Relaxed structures from a DFT study of these cases:
- atomic O on the Al/Co-terminated CoAl(110) surface; 1.5 O atoms/nm²
- subsurface interstitial O under the Al/Co-terminated CoAl(110) surface; 1.5 O atoms/nm²
- inward diffusion of O at the Al/Co-terminated CoAl(110) surface; 1.5 O atoms/nm²
- outward diffusion of O at the Al/Co-terminated CoAl(110) surface; 1.5 O atoms/nm²
- the transition state for diffusion of O into the Al/Co-terminated CoAl(110) surface; 1.5 O atoms/nm²

They can include metastable forms, forms that only their symmetry keeps from distorting, and reference structures, such as a clean host or a free molecule. Many lattices were held, and may come from another functional. Learned potentials proposed many of the starting structures, and made any amorphous part.

A slab (36 Al, 36 Co and 1 O atoms), relaxed in rev-vdW-DF2 with the first 24 atoms held:
73
Lattice="8.509 0 0 -2.8363 8.0223 0 0 0 23.5" pbc="T T F"
Al 0 0 5.5
Co 6.145 0.669 5.5
Al 3.782 1.337 5.5
Co 1.418 2.006 5.5
Al -0.945 2.674 5.5
Co 5.2 3.343 5.5
Al 2.836 4.011 5.5
Co 0.473 4.68 5.5
Al -1.891 5.348 5.5
Co 4.255 6.017 5.5
Al 1.891 6.685 5.5
Co -0.473 7.354 5.5
Co 4.255 0 7.506
Al 1.891 0.669 7.506
Co -0.473 1.337 7.506
Al 5.673 2.006 7.506
Co 3.309 2.674 7.506
Al 0.945 3.343 7.506
Co -1.418 4.011 7.506
Al 4.727 4.68 7.506
Co 2.364 5.348 7.506
Al 0 6.017 7.506
Co -2.364 6.685 7.506
Al 3.782 7.354 7.506
Al 8.507 0 9.503
Co 6.144 0.668 9.515
Al 3.782 1.337 9.506
Co 1.419 2.006 9.511
Al 7.562 2.674 9.502
Co 5.198 3.342 9.515
Al 2.836 4.013 9.507
Co 0.473 4.68 9.509
Al 6.616 5.347 9.502
Co 4.254 6.017 9.515
Al 1.891 6.684 9.507
Co -0.472 7.354 9.512
Al 1.884 0.667 11.521
Co 8.034 1.339 11.504
Al 5.669 2.005 11.53
Co 3.306 2.674 11.509
Al 0.945 3.345 11.522
Co 7.089 4.009 11.5
Al 4.721 4.672 11.532
Co 2.362 5.349 11.516
Al 0 6.014 11.52
Co 6.141 6.683 11.501
Al 3.772 7.358 11.533
Co 1.415 8.02 11.51
Co 6.127 0.685 13.54
Al 3.767 1.333 13.504
Co 1.417 2.012 13.506
Al -0.942 2.682 13.518
Co 5.194 3.322 13.538
Al 2.832 4 13.544
Co 0.473 4.685 13.506
Al 6.607 5.347 13.501
Co 4.238 6.01 13.509
Al 1.883 6.694 13.547
Co -0.472 7.343 13.506
Al 5.658 8.011 13.505
Co 8.023 1.313 15.413
Co -1.426 4.06 15.421
Co 6.11 6.645 15.431
Co 4.137 0.066 15.511
Co 3.248 2.554 15.51
Co 2.346 5.341 15.458
Al 1.76 0.607 15.597
Al 0.91 3.329 15.638
Al 4.701 4.664 15.628
Al -0.019 6.027 15.647
Al 3.764 7.349 15.629
Al 5.834 2.078 15.749
O 4.399 1.563 16.671

A slab (36 Al, 36 Co and 1 O atoms), relaxed in rev-vdW-DF2 with the first 24 atoms held:
73
Lattice="8.509 0 0 -2.8363 8.0223 0 0 0 23.5" pbc="T T F"
Al 0 0 5.5
Co 6.145 0.669 5.5
Al 3.782 1.337 5.5
Co 1.418 2.006 5.5
Al -0.945 2.674 5.5
Co 5.2 3.343 5.5
Al 2.836 4.011 5.5
Co 0.473 4.68 5.5
Al -1.891 5.348 5.5
Co 4.255 6.017 5.5
Al 1.891 6.685 5.5
Co -0.473 7.354 5.5
Co 4.255 0 7.506
Al 1.891 0.669 7.506
Co -0.473 1.337 7.506
Al 5.673 2.006 7.506
Co 3.309 2.674 7.506
Al 0.945 3.343 7.506
Co -1.418 4.011 7.506
Al 4.727 4.68 7.506
Co 2.364 5.348 7.506
Al 0 6.017 7.506
Co -2.364 6.685 7.506
Al 3.782 7.354 7.506
Al 0 0.001 9.498
Co 6.143 0.67 9.514
Al 3.781 1.336 9.512
Co 1.419 2.008 9.514
Al -0.945 2.674 9.493
Co 5.2 3.34 9.515
Al 2.837 4.012 9.512
Co 0.475 4.679 9.514
Al -1.89 5.347 9.498
Co 4.25 6.015 9.51
Al 1.891 6.685 9.512
Co -0.468 7.355 9.51
Al 1.881 0.677 11.526
Co 8.027 1.359 11.494
Al 5.663 2.001 11.535
Co 3.309 2.674 11.521
Al 0.955 3.348 11.535
Co -1.409 3.989 11.494
Al 4.737 4.672 11.526
Co 2.367 5.351 11.525
Al 0.001 6.004 11.526
Co -2.364 6.685 11.457
Al 3.781 7.367 11.526
Co 1.415 8.02 11.525
Al -0.08 0.224 13.529
Co 6.115 0.672 13.54
Al 3.759 1.323 13.548
Co 1.432 2.03 13.535
Co 5.186 3.319 13.535
Al 2.859 4.025 13.548
Co 0.503 4.677 13.54
Al -1.811 5.125 13.529
Co 4.259 6.023 13.475
Co -0.478 7.348 13.475
Al -0.945 2.674 13.569
Al 1.891 6.686 13.56
O -2.364 6.686 14.163
Co 8.014 1.391 15.548
Co 3.309 2.675 15.464
Co -1.396 3.958 15.548
Co 2.413 5.354 15.474
Co 1.369 8.019 15.474
Al 1.882 0.728 15.749
Al 5.64 1.99 15.709
Al 0.978 3.359 15.708
Al 4.736 4.621 15.75
Al 0.049 5.969 15.745
Al 3.733 7.404 15.746
Co -2.364 6.686 15.999

A slab (36 Al, 36 Co and 1 O atoms), relaxed in rev-vdW-DF2 with the first 24 atoms held:
73
Lattice="8.509 0 0 -2.8363 8.0223 0 0 0 23.5" pbc="T T F"
Al 0 0 5.5
Co 6.145 0.669 5.5
Al 3.782 1.337 5.5
Co 1.418 2.006 5.5
Al -0.945 2.674 5.5
Co 5.2 3.343 5.5
Al 2.836 4.011 5.5
Co 0.473 4.68 5.5
Al -1.891 5.348 5.5
Co 4.255 6.017 5.5
Al 1.891 6.685 5.5
Co -0.473 7.354 5.5
Co 4.255 0 7.506
Al 1.891 0.669 7.506
Co -0.473 1.337 7.506
Al 5.673 2.006 7.506
Co 3.309 2.674 7.506
Al 0.945 3.343 7.506
Co -1.418 4.011 7.506
Al 4.727 4.68 7.506
Co 2.364 5.348 7.506
Al 0 6.017 7.506
Co -2.364 6.685 7.506
Al 3.782 7.354 7.506
Al 0.001 0.001 9.504
Co 6.147 0.675 9.508
Al 3.782 1.336 9.507
Co 1.419 2.003 9.518
Al -0.943 2.675 9.505
Co 5.202 3.338 9.51
Al 2.834 4.01 9.508
Co 0.471 4.68 9.517
Al -1.889 5.348 9.504
Co 4.252 6.015 9.502
Al 1.889 6.686 9.508
Co -0.468 7.356 9.51
Co 4.26 0.011 11.505
Al 1.888 0.659 11.538
Co -0.473 1.348 11.513
Al 5.677 2.008 11.542
Co 3.311 2.663 11.511
Al 0.95 3.345 11.533
Co -1.41 4.004 11.514
Al 4.732 4.658 11.504
Co 2.351 5.347 11.507
Al -0.005 6.024 11.538
Co 6.136 6.682 11.478
Al 3.774 7.374 11.504
Co 4.135 5.975 13.385
Al -0.006 0.139 13.546
Co 6.145 0.666 13.539
Al 3.797 1.347 13.54
Co 1.439 2.015 13.532
Co 5.203 3.347 13.536
Al 2.84 3.995 13.532
Co 0.497 4.681 13.539
Al -1.804 5.238 13.546
Al 1.884 6.697 13.543
Co -0.412 7.381 13.532
Al -0.94 2.675 13.57
O 5.691 6.523 14.292
Co 4.256 0.016 15.47
Co -0.459 1.386 15.539
Co 3.344 2.691 15.462
Co -1.369 3.985 15.539
Co 2.445 5.358 15.452
Al 1.921 0.732 15.704
Al 5.685 2.009 15.689
Al 1.001 3.364 15.692
Al 0.08 5.991 15.698
Al 4.765 4.643 15.803
Al 3.769 7.402 15.793
Co -2.263 6.717 16.038

A slab (36 Al, 36 Co and 1 O atoms), relaxed in rev-vdW-DF2 with the first 24 atoms held:
73
Lattice="8.509 0 0 -2.8363 8.0223 0 0 0 23.5" pbc="T T F"
Al 0 0 5.5
Co 6.145 0.669 5.5
Al 3.782 1.337 5.5
Co 1.418 2.006 5.5
Al -0.945 2.674 5.5
Co 5.2 3.343 5.5
Al 2.836 4.011 5.5
Co 0.473 4.68 5.5
Al -1.891 5.348 5.5
Co 4.255 6.017 5.5
Al 1.891 6.685 5.5
Co -0.473 7.354 5.5
Co 4.255 0 7.506
Al 1.891 0.669 7.506
Co -0.473 1.337 7.506
Al 5.673 2.006 7.506
Co 3.309 2.674 7.506
Al 0.945 3.343 7.506
Co -1.418 4.011 7.506
Al 4.727 4.68 7.506
Co 2.364 5.348 7.506
Al 0 6.017 7.506
Co -2.364 6.685 7.506
Al 3.782 7.354 7.506
Al 0.003 0 9.504
Co 6.145 0.669 9.504
Al 3.778 1.338 9.504
Co 1.417 2.007 9.502
Al -0.942 2.677 9.503
Co 5.202 3.338 9.518
Al 2.834 4.01 9.52
Co 0.473 4.68 9.501
Al -1.889 5.35 9.52
Co 4.252 6.022 9.518
Al 1.887 6.682 9.504
Co -0.471 7.353 9.502
Al 1.89 0.669 11.524
Co -0.451 1.35 11.496
Al 5.683 1.973 11.518
Co 3.318 2.649 11.526
Al 0.971 3.353 11.527
Co -1.4 3.984 11.521
Al 4.726 4.68 11.488
Co 2.346 5.374 11.524
Al -0.027 6.006 11.528
Co -2.374 6.713 11.523
Al 3.769 7.386 11.518
Co 1.394 8.01 11.496
O 4.739 4.684 13.377
Co 1.456 2.029 13.521
Co 0.469 4.678 13.523
Co -0.513 7.333 13.521
Al 0.03 0.072 13.556
Co 6.143 0.668 13.551
Al 3.746 1.265 13.556
Al -0.874 2.653 13.551
Co 5.326 2.974 13.642
Al 2.869 4.037 13.572
Al 6.586 5.325 13.574
Co 4.12 6.383 13.641
Al 1.813 6.706 13.551
Co -0.441 1.365 15.509
Co 3.335 2.657 15.481
Co 7.09 3.969 15.49
Co 2.36 5.388 15.488
Co 6.115 6.705 15.484
Co 1.382 7.994 15.511
Al 1.889 0.669 15.677
Al 0.979 3.361 15.665
Al -0.038 5.998 15.665
Al 5.685 1.939 15.801
Al 4.725 4.68 15.829
Al 3.765 7.42 15.8

A slab (36 Al, 36 Co and 1 O atoms), relaxed in rev-vdW-DF2 with the first 24 atoms held:
73
Lattice="8.509 0 0 -2.8363 8.0223 0 0 0 23.5" pbc="T T F"
Al 0 0 5.5
Co 6.145 0.669 5.5
Al 3.782 1.337 5.5
Co 1.418 2.006 5.5
Al -0.945 2.674 5.5
Co 5.2 3.343 5.5
Al 2.836 4.011 5.5
Co 0.473 4.68 5.5
Al -1.891 5.348 5.5
Co 4.255 6.017 5.5
Al 1.891 6.685 5.5
Co -0.473 7.354 5.5
Co 4.255 0 7.506
Al 1.891 0.669 7.506
Co -0.473 1.337 7.506
Al 5.673 2.006 7.506
Co 3.309 2.674 7.506
Al 0.945 3.343 7.506
Co -1.418 4.011 7.506
Al 4.727 4.68 7.506
Co 2.364 5.348 7.506
Al 0 6.017 7.506
Co -2.364 6.685 7.506
Al 3.782 7.354 7.506
Co 6.151 0.671 9.53
Al 3.792 1.34 9.521
Co 1.418 1.989 9.514
Al 7.561 2.671 9.516
Co 5.205 3.341 9.529
Al 2.841 3.982 9.471
Co 0.44 4.67 9.489
Al 6.611 5.358 9.519
Co 4.246 6.014 9.519
Al 1.878 6.711 9.471
Co -0.473 7.369 9.508
Al 5.674 8.012 9.52
Co 2.145 5.272 11.298
Al 1.923 0.682 11.546
Co -0.462 1.327 11.54
Co 3.32 2.694 11.523
Al 0.924 3.3 11.524
Co -1.417 4.014 11.541
Al -0.036 6.037 11.53
Co 1.443 8.012 11.527
Al 5.684 2.007 11.577
Al 4.765 4.682 11.552
Co -2.333 6.71 11.558
Al 3.806 7.364 11.559
O 3.447 5.705 12.552
Co 1.484 2.046 13.533
Co 0.539 4.688 13.508
Co -0.398 7.38 13.541
Al 0.107 0.07 13.593
Co 6.217 0.673 13.591
Al 3.85 1.364 13.555
Al -0.891 2.69 13.561
Co 5.267 3.377 13.588
Al 2.899 4.036 13.57
Al -1.773 5.362 13.592
Al 1.946 6.7 13.577
Co 4.542 6.132 13.997
Co 4.326 0.02 15.492
Co -0.41 1.392 15.505
Co 3.39 2.719 15.484
Co -1.343 4.009 15.506
Co 2.461 5.375 15.521
Co -2.234 6.73 15.586
Al 1.975 0.728 15.674
Al 5.731 2.025 15.731
Al 1.028 3.382 15.686
Al 0.105 6.013 15.675
Al 4.831 4.655 15.873
Al 3.84 7.442 15.876

A slab (36 Al, 36 Co and 1 O atoms), relaxed in rev-vdW-DF2 with the first 24 atoms held:
73
Lattice="8.509 0 0 -2.8363 8.0223 0 0 0 23.5" pbc="T T F"
Al 0 0 5.5
Co 6.145 0.669 5.5
Al 3.782 1.337 5.5
Co 1.418 2.006 5.5
Al -0.945 2.674 5.5
Co 5.2 3.343 5.5
Al 2.836 4.011 5.5
Co 0.473 4.68 5.5
Al -1.891 5.348 5.5
Co 4.255 6.017 5.5
Al 1.891 6.685 5.5
Co -0.473 7.354 5.5
Co 4.255 0 7.506
Al 1.891 0.669 7.506
Co -0.473 1.337 7.506
Al 5.673 2.006 7.506
Co 3.309 2.674 7.506
Al 0.945 3.343 7.506
Co -1.418 4.011 7.506
Al 4.727 4.68 7.506
Co 2.364 5.348 7.506
Al 0 6.017 7.506
Co -2.364 6.685 7.506
Al 3.782 7.354 7.506
Al 8.496 0.025 9.471
Co 6.146 0.684 9.508
Al 3.783 1.327 9.52
Co 1.423 2.008 9.53
Al -0.935 2.677 9.52
Co 5.2 3.326 9.515
Al 2.833 4.008 9.516
Co 0.478 4.678 9.529
Al 6.622 5.32 9.472
Co 4.222 6.007 9.49
Al 1.884 6.695 9.518
Co -0.481 7.351 9.517
Co 5.925 6.611 11.301
Co -0.448 1.326 11.528
Al 5.705 2.019 11.547
Co 3.32 2.664 11.54
Co -1.408 4.03 11.523
Al 4.706 4.638 11.525
Co 2.366 5.352 11.542
Al 0.042 6.016 11.549
Al 3.745 7.375 11.531
Co 4.287 0.027 11.558
Al 1.915 0.68 11.559
Al 0.956 3.344 11.577
O -1.265 7.038 12.541
Co 6.221 0.695 13.542
Co 5.266 3.384 13.533
Co 4.319 6.027 13.509
Al 0.054 0.017 13.579
Al 3.888 1.409 13.593
Co 1.489 2.01 13.59
Al -0.878 2.701 13.555
Al 2.89 4.028 13.562
Co 0.54 4.713 13.59
Al -1.829 5.376 13.569
Al 2.004 6.701 13.592
Co -0.191 7.474 13.999
Co -0.402 1.359 15.492
Co 3.372 2.73 15.506
Co -1.338 4.056 15.483
Co 2.439 5.349 15.506
Co -2.267 6.714 15.52
Co 4.384 0.045 15.585
Al 5.756 2.066 15.676
Al 1.004 3.364 15.732
Al 4.81 4.72 15.684
Al 3.886 7.353 15.676
Al 1.949 0.758 15.881
Al 0.102 5.994 15.872

A slab (36 Al, 36 Co and 1 O atoms), relaxed in rev-vdW-DF2 with the first 24 atoms held:
73
Lattice="8.509 0 0 -2.8363 8.0223 0 0 0 23.5" pbc="T T F"
Al 0 0 5.5
Co 6.145 0.669 5.5
Al 3.782 1.337 5.5
Co 1.418 2.006 5.5
Al -0.945 2.674 5.5
Co 5.2 3.343 5.5
Al 2.836 4.011 5.5
Co 0.473 4.68 5.5
Al -1.891 5.348 5.5
Co 4.255 6.017 5.5
Al 1.891 6.685 5.5
Co -0.473 7.354 5.5
Co 4.255 0 7.506
Al 1.891 0.669 7.506
Co -0.473 1.337 7.506
Al 5.673 2.006 7.506
Co 3.309 2.674 7.506
Al 0.945 3.343 7.506
Co -1.418 4.011 7.506
Al 4.727 4.68 7.506
Co 2.364 5.348 7.506
Al 0 6.017 7.506
Co -2.364 6.685 7.506
Al 3.782 7.354 7.506
Co 6.151 0.665 9.521
Al 3.795 1.337 9.518
Co 1.428 1.989 9.499
Al 7.532 2.664 9.478
Co 5.198 3.35 9.525
Al 2.839 4.013 9.5
Co 0.47 4.698 9.501
Al -1.893 5.353 9.511
Co 4.26 6.016 9.523
Al 1.899 6.691 9.518
Co -0.466 7.356 9.512
Al -2.834 8.017 9.51
Al 0.786 3.284 11.337
Co 4.281 0.009 11.541
Al 1.913 0.646 11.531
Co -0.46 1.321 11.525
Al 5.697 2.008 11.545
Co 3.359 2.644 11.536
Co -1.416 4.029 11.53
Co 2.381 5.403 11.536
Al -0.001 6.046 11.533
Co -2.348 6.694 11.528
Al 3.8 7.359 11.548
Al 4.761 4.699 11.566
O 1.924 3.694 12.633
Co 6.218 0.69 13.54
Co 5.292 3.349 13.546
Al 0.062 0.019 13.568
Al 3.875 1.34 13.614
Co 1.502 1.954 13.571
Al -0.895 2.684 13.556
Co 0.498 4.772 13.575
Al -1.847 5.373 13.576
Co 4.328 6.074 13.551
Al 1.963 6.74 13.618
Co -0.422 7.371 13.556
Al 3.119 4.113 13.871
Co 4.339 0.032 15.542
Co -0.378 1.384 15.479
Co -1.318 4.029 15.486
Co -2.295 6.713 15.499
Co 3.413 2.639 15.589
Co 2.423 5.44 15.594
Al 1.958 0.677 15.729
Al 5.778 2.028 15.714
Al 0.056 6.054 15.729
Al 3.876 7.413 15.719
Al 1.047 3.377 15.787
Al 4.85 4.711 15.812

A slab (36 Al, 36 Co and 1 O atoms), relaxed in rev-vdW-DF2 with the first 24 atoms held:
73
Lattice="8.509 0 0 -2.8363 8.0223 0 0 0 23.5" pbc="T T F"
Al 0 0 5.5
Co 6.145 0.669 5.5
Al 3.782 1.337 5.5
Co 1.418 2.006 5.5
Al -0.945 2.674 5.5
Co 5.2 3.343 5.5
Al 2.836 4.011 5.5
Co 0.473 4.68 5.5
Al -1.891 5.348 5.5
Co 4.255 6.017 5.5
Al 1.891 6.685 5.5
Co -0.473 7.354 5.5
Co 4.255 0 7.506
Al 1.891 0.669 7.506
Co -0.473 1.337 7.506
Al 5.673 2.006 7.506
Co 3.309 2.674 7.506
Al 0.945 3.343 7.506
Co -1.418 4.011 7.506
Al 4.727 4.68 7.506
Co 2.364 5.348 7.506
Al 0 6.017 7.506
Co -2.364 6.685 7.506
Al 3.782 7.354 7.506
Al 0 0 9.504
Co 6.145 0.668 9.514
Al 3.783 1.337 9.505
Co 1.418 2.006 9.51
Al -0.946 2.674 9.506
Co 5.201 3.343 9.515
Al 2.837 4.012 9.504
Co 0.473 4.679 9.512
Al -1.89 5.348 9.505
Co 4.255 6.016 9.514
Al 1.892 6.685 9.505
Co -0.472 7.353 9.509
Al 1.891 0.668 11.519
Co 8.035 1.336 11.506
Al 5.674 2.005 11.534
Co 3.31 2.676 11.503
Al 0.946 3.343 11.524
Co -1.415 4.012 11.512
Al 4.728 4.679 11.53
Co 2.365 5.348 11.508
Al 0.003 6.016 11.525
Co -2.361 6.685 11.501
Al 3.782 7.353 11.53
Co 1.419 8.02 11.505
Co 6.145 0.66 13.527
Al 3.783 1.338 13.507
Co 1.418 2.002 13.5
Al 7.561 2.671 13.523
Co 5.197 3.348 13.527
Al 2.836 4.006 13.525
Co 0.484 4.68 13.518
Al 6.617 5.345 13.52
Co 4.249 6.013 13.517
Al 1.89 6.686 13.529
Co -0.471 7.357 13.499
Al 5.668 8.021 13.518
Co 4.248 0.032 15.423
Co -0.466 1.334 15.441
Co 3.323 2.652 15.423
Co -1.408 4.012 15.441
Co -2.276 6.718 15.411
Co 2.331 5.325 15.451
Al 1.904 0.688 15.65
Al 0.943 3.326 15.628
Al 0.018 6.017 15.627
Al 5.687 2.01 15.671
Al 4.778 4.657 15.711
Al 3.799 7.396 15.71
O 3.774 5.842 16.663

A slab (36 Al, 36 Co and 1 O atoms), relaxed in rev-vdW-DF2 with the first 24 atoms held:
73
Lattice="8.509 0 0 -2.8363 8.0223 0 0 0 23.5" pbc="T T F"
Al 0 0 5.5
Co 6.145 0.669 5.5
Al 3.782 1.337 5.5
Co 1.418 2.006 5.5
Al -0.945 2.674 5.5
Co 5.2 3.343 5.5
Al 2.836 4.011 5.5
Co 0.473 4.68 5.5
Al -1.891 5.348 5.5
Co 4.255 6.017 5.5
Al 1.891 6.685 5.5
Co -0.473 7.354 5.5
Co 4.255 0 7.506
Al 1.891 0.669 7.506
Co -0.473 1.337 7.506
Al 5.673 2.006 7.506
Co 3.309 2.674 7.506
Al 0.945 3.343 7.506
Co -1.418 4.011 7.506
Al 4.727 4.68 7.506
Co 2.364 5.348 7.506
Al 0 6.017 7.506
Co -2.364 6.685 7.506
Al 3.782 7.354 7.506
Al -0.001 0.003 9.507
Co 6.145 0.67 9.511
Al 3.779 1.336 9.499
Co 1.417 2.006 9.519
Al -0.945 2.674 9.51
Co 5.201 3.341 9.511
Al 2.834 4.01 9.502
Co 0.471 4.678 9.518
Al -1.889 5.347 9.506
Co 4.253 6.018 9.508
Al 1.887 6.684 9.498
Co -0.475 7.354 9.516
Al 1.882 0.667 11.535
Co 8.034 1.34 11.523
Al 5.67 2.003 11.524
Co 3.304 2.669 11.502
Al 0.941 3.341 11.54
Co -1.416 4.006 11.524
Al 4.74 4.684 11.505
Co 2.354 5.35 11.499
Al -0.01 6.015 11.535
Co 6.138 6.687 11.507
Al 3.774 7.356 11.519
Co 1.41 8.02 11.493
Al 2.931 4.046 13.426
Co 6.133 0.662 13.507
Al 3.789 1.304 13.504
Co 5.181 3.332 13.512
Al 6.589 5.349 13.527
Co 4.228 6.017 13.505
Al 1.873 6.716 13.505
Co -0.498 7.346 13.526
Al 5.653 8.008 13.529
Co 1.407 1.955 13.557
Al 7.53 2.662 13.569
Co 0.431 4.712 13.555
O 1.785 3.633 14.816
Co 6.049 6.658 15.449
Co 7.951 1.256 15.462
Co 3.282 2.503 15.461
Co 6.978 4.022 15.462
Co 2.223 5.455 15.455
Co 1.342 8.001 15.473
Al 4.661 4.673 15.631
Al 5.624 1.982 15.664
Al 3.708 7.323 15.683
Al 1.788 0.587 15.756
Al -0.134 6.023 15.751
Al 0.58 3.212 16.129

A slab (36 Al, 36 Co and 1 O atoms), relaxed in rev-vdW-DF2 with the first 24 atoms held:
73
Lattice="8.509 0 0 -2.8363 8.0223 0 0 0 23.5" pbc="T T F"
Al 0 0 5.5
Co 6.145 0.669 5.5
Al 3.782 1.337 5.5
Co 1.418 2.006 5.5
Al -0.945 2.674 5.5
Co 5.2 3.343 5.5
Al 2.836 4.011 5.5
Co 0.473 4.68 5.5
Al -1.891 5.348 5.5
Co 4.255 6.017 5.5
Al 1.891 6.685 5.5
Co -0.473 7.354 5.5
Co 4.255 0 7.506
Al 1.891 0.669 7.506
Co -0.473 1.337 7.506
Al 5.673 2.006 7.506
Co 3.309 2.674 7.506
Al 0.945 3.343 7.506
Co -1.418 4.011 7.506
Al 4.727 4.68 7.506
Co 2.364 5.348 7.506
Al 0 6.017 7.506
Co -2.364 6.685 7.506
Al 3.782 7.354 7.506
Al 0.003 0.001 9.502
Co 6.144 0.671 9.511
Al 3.781 1.337 9.51
Co 1.42 2.006 9.519
Al -0.942 2.675 9.499
Co 5.2 3.341 9.512
Al 2.838 4.009 9.508
Co 0.475 4.68 9.516
Al -1.887 5.349 9.498
Co 4.256 6.016 9.508
Al 1.889 6.687 9.506
Co -0.47 7.355 9.518
Co 4.253 0.006 11.525
Al 1.896 0.67 11.539
Co -0.467 1.343 11.502
Al 5.676 2.009 11.524
Co 3.312 2.671 11.523
Al 0.955 3.346 11.535
Co -1.409 4.014 11.493
Al 4.736 4.678 11.519
Co 2.372 5.347 11.508
Al 0.011 6.019 11.535
Co -2.353 6.684 11.499
Al 3.769 7.35 11.505
Al 5.578 7.988 13.425
Co 6.165 0.68 13.513
Al -0.951 2.708 13.505
Co 5.214 3.35 13.508
Al 2.857 4.026 13.53
Co 0.5 4.689 13.526
Al -1.872 5.319 13.504
Co 4.283 6.017 13.506
Al 1.922 6.685 13.528
Al 3.818 1.35 13.569
Co 1.431 2.058 13.557
Co -0.429 7.322 13.556
O 1.055 0.379 14.808
Co -0.442 1.507 15.461
Co 3.397 2.755 15.463
Co -1.34 4.035 15.473
Co 2.462 5.377 15.45
Co -2.22 6.581 15.455
Co 1.532 8.014 15.462
Al 3.85 7.362 15.633
Al 5.725 2.03 15.665
Al 4.803 4.712 15.684
Al 1.05 3.425 15.756
Al 0.137 6.013 15.753
Al 2.254 0.799 16.129

A slab (36 Al, 36 Co and 1 O atoms), relaxed in rev-vdW-DF2 with the first 24 atoms held:
73
Lattice="8.509 0 0 -2.8363 8.0223 0 0 0 23.5" pbc="T T F"
Al 0 0 5.5
Co 6.145 0.669 5.5
Al 3.782 1.337 5.5
Co 1.418 2.006 5.5
Al -0.945 2.674 5.5
Co 5.2 3.343 5.5
Al 2.836 4.011 5.5
Co 0.473 4.68 5.5
Al -1.891 5.348 5.5
Co 4.255 6.017 5.5
Al 1.891 6.685 5.5
Co -0.473 7.354 5.5
Co 4.255 0 7.506
Al 1.891 0.669 7.506
Co -0.473 1.337 7.506
Al 5.673 2.006 7.506
Co 3.309 2.674 7.506
Al 0.945 3.343 7.506
Co -1.418 4.011 7.506
Al 4.727 4.68 7.506
Co 2.364 5.348 7.506
Al 0 6.017 7.506
Co -2.364 6.685 7.506
Al 3.782 7.354 7.506
Al 0 0 9.504
Co 6.145 0.666 9.515
Al 3.781 1.338 9.507
Co 1.42 2.004 9.515
Al -0.944 2.67 9.499
Co 5.201 3.343 9.511
Al 2.836 4.011 9.507
Co 0.472 4.679 9.511
Al -1.892 5.353 9.499
Co 4.253 6.019 9.515
Al 1.891 6.685 9.507
Co -0.473 7.357 9.515
Co 4.255 0 11.514
Al 1.889 0.669 11.541
Co 8.036 1.333 11.505
Al 5.672 1.998 11.522
Co 3.307 2.672 11.513
Al 0.952 3.337 11.525
Co -1.418 4.011 11.48
Al 4.721 4.685 11.525
Co 2.366 5.35 11.513
Al 0.001 6.024 11.522
Co -2.363 6.69 11.505
Al 3.783 7.354 11.541
Al 0 0 13.537
Co 6.166 0.674 13.547
Al 3.773 1.324 13.528
Co 1.397 1.994 13.546
Al -0.954 2.704 13.471
Co 5.178 3.33 13.49
Al 2.836 4.011 13.539
Co 0.494 4.693 13.49
Al 6.627 5.319 13.471
Co 4.276 6.029 13.546
Al 1.899 6.699 13.528
Co -0.493 7.348 13.547
Co -1.418 4.012 15.402
Co 4.255 0 15.468
Co -0.559 1.604 15.481
Co 3.255 2.616 15.451
Co 2.418 5.407 15.451
Co 6.232 6.419 15.481
Al 1.813 0.622 15.676
Al 5.604 2.035 15.654
Al 0.982 3.434 15.651
Al 4.691 4.589 15.651
Al 0.069 5.989 15.654
Al 3.86 7.401 15.676
O 0 0 16.338
